Relaxed structures: Fd-3m ZnAl2S4(110) on Fm-3m HfO2(110)

1 cell of ZnAl2S4(110) on 4 of HfO2(110), with [1-10] along [1-10]; the film is strained by +0.9% and +0.9% in the plane and −0.4% along its normal. The learned potential PET-MAD placed the film on the substrate, for up to three pairs of terminations. DFT then relaxed up to 6 Å on each side of the interface, with the rest of the substrate held and the rest of the film rigid, and the same atoms of each slab alone.

The strained slab of Fd-3m ZnAl2S4(110) alone (24 Al, 48 S and 12 Zn atoms), relaxed in r2SCAN+rVV10:
84
Lattice="7.1247 0 0 0 10.0759 0 0 0 35.84" pbc="T T F"
S 3.942 1.3 7.051
S 3.94 5.678 7.498
Al 3.942 3.314 7.814
Zn 3.941 9.894 8.834
S 2.081 8.387 8.991
S 5.8 8.387 8.992
S 2.216 3.694 9.271
S 5.667 3.693 9.272
Al 2.414 6.166 9.284
Al 5.467 6.165 9.284
Zn 0.38 2.496 9.636
S 0.378 6.112 10.614
Al 0.379 8.499 10.606
S 0.379 0.795 11.017
S 3.941 1.065 10.985
Al 3.942 3.45 11.023
S 3.94 5.883 10.987
Al 2.181 0.908 12.648
Al 5.702 0.909 12.649
Zn 0.378 4.798 12.602
S 1.987 8.605 12.612
S 5.896 8.606 12.613
S 2.255 3.368 12.686
S 5.626 3.369 12.687
Zn 3.942 7.42 12.769
S 0.38 0.866 14.276
S 3.94 1.049 14.278
Al 3.939 3.476 14.405
Al 0.381 8.513 14.407
S 3.942 5.902 14.534
S 0.379 6.086 14.536
Zn 0.379 2.228 16.163
S 2.295 3.569 16.164
S 5.588 3.569 16.163
Al 2.161 5.995 16.163
Al 5.722 5.994 16.162
S 2.028 8.42 16.163
S 5.856 8.421 16.162
Zn 3.942 9.763 16.163
S 3.943 5.904 17.79
S 0.378 6.087 17.791
Al 3.943 3.475 17.921
Al 0.377 8.514 17.919
S 0.38 0.864 18.047
S 3.941 1.048 18.05
Al 2.16 0.956 19.676
Al 5.724 0.958 19.677
S 2.294 3.383 19.675
S 5.59 3.382 19.677
Zn 0.379 4.725 19.676
Zn 3.942 7.266 19.677
S 2.026 8.607 19.677
S 5.857 8.607 19.678
S 0.38 0.866 21.303
S 3.94 1.049 21.305
Al 3.939 3.476 21.433
Al 0.381 8.513 21.434
S 3.942 5.902 21.561
S 0.379 6.086 21.564
Zn 0.379 2.391 23.058
S 2.07 8.402 23.142
S 5.813 8.401 23.143
S 2.331 3.568 23.224
S 5.548 3.565 23.224
Al 2.144 5.944 23.187
Al 5.741 5.941 23.186
Zn 3.943 9.845 23.238
S 0.379 0.841 24.834
S 3.943 5.826 24.822
S 0.378 6.104 24.847
Al 0.379 8.482 24.802
S 3.94 1.071 25.221
Al 3.942 3.459 25.239
Zn 3.942 7.55 26.171
Al 1.904 1.133 26.538
Al 5.98 1.132 26.542
S 2.096 8.724 26.552
S 5.787 8.724 26.555
S 2.232 3.349 26.84
S 5.649 3.348 26.842
Zn 0.379 4.869 27.008
Al 0.38 8.35 28.019
S 0.381 0.635 28.334
S 0.38 6.346 28.797
